Relaxed structures: Pm-3m HfRu(110) on R3m MoS2(0001)

6 cells of HfRu(110) on 10 of MoS2(0001), with [1-11] along [10-10]; the film is strained by +0.7% and −1.3% in the plane and +0.4% along its normal. The learned potential PET-MAD placed the film on the substrate, for up to three pairs of terminations. DFT then relaxed up to 6 Å on each side of the interface, with the rest of the substrate held and the rest of the film rigid, and the same atoms of each slab alone.

The strained slab of Pm-3m HfRu(110) alone (36 Hf and 36 Ru atoms), relaxed in r2SCAN+rVV10:
72
Lattice="0 5.5037 0 -15.8878 0 0 0 0 25.6" pbc="T T F"
Hf -9.724 0.559 7.069
Hf -1.78 0.559 7.069
Hf -12.372 2.394 7.069
Hf -4.428 2.394 7.069
Hf -15.02 4.228 7.069
Hf -7.076 4.228 7.069
Ru -15.021 1.476 7.266
Ru -7.077 1.476 7.266
Ru -9.725 3.31 7.266
Ru -1.781 3.31 7.266
Ru -12.373 5.145 7.266
Ru -4.429 5.145 7.266
Hf -13.696 0.559 9.357
Hf -5.753 0.559 9.357
Ru -11.049 1.476 9.397
Ru -3.105 1.476 9.397
Hf -8.401 2.394 9.357
Hf -0.457 2.394 9.357
Ru -13.696 3.311 9.397
Ru -5.753 3.311 9.397
Hf -11.049 4.228 9.357
Hf -3.105 4.228 9.357
Ru -8.401 5.146 9.397
Ru -0.457 5.145 9.397
Hf -9.725 0.559 11.665
Hf -1.781 0.559 11.665
Ru -15.021 1.476 11.681
Ru -7.077 1.476 11.681
Hf -12.373 2.394 11.665
Hf -4.429 2.394 11.665
Ru -9.725 3.311 11.681
Ru -1.781 3.311 11.681
Hf -15.021 4.228 11.665
Hf -7.077 4.228 11.665
Ru -12.373 5.145 11.681
Ru -4.429 5.145 11.681
Hf -13.697 0.559 13.943
Hf -5.753 0.559 13.943
Ru -11.049 1.476 13.943
Ru -3.105 1.476 13.943
Hf -8.401 2.394 13.943
Hf -0.457 2.394 13.943
Ru -13.697 3.311 13.943
Ru -5.753 3.311 13.943
Hf -11.049 4.228 13.943
Hf -3.105 4.228 13.943
Ru -8.401 5.145 13.943
Ru -0.457 5.145 13.943
Ru -15.02 1.477 16.233
Ru -7.076 1.477 16.233
Ru -9.724 3.312 16.233
Ru -1.78 3.312 16.233
Ru -12.372 5.146 16.233
Ru -4.428 5.146 16.233
Hf -9.722 0.559 16.284
Hf -1.778 0.559 16.284
Hf -12.37 2.393 16.284
Hf -4.426 2.393 16.284
Hf -15.018 4.228 16.284
Hf -7.074 4.228 16.284
Ru -11.047 1.474 18.358
Ru -3.103 1.474 18.358
Ru -13.695 3.309 18.358
Ru -5.751 3.309 18.358
Ru -8.399 5.143 18.358
Ru -0.455 5.143 18.358
Hf -13.692 0.561 18.589
Hf -5.748 0.561 18.589
Hf -8.396 2.396 18.589
Hf -0.452 2.396 18.589
Hf -11.044 4.23 18.589
Hf -3.1 4.23 18.589
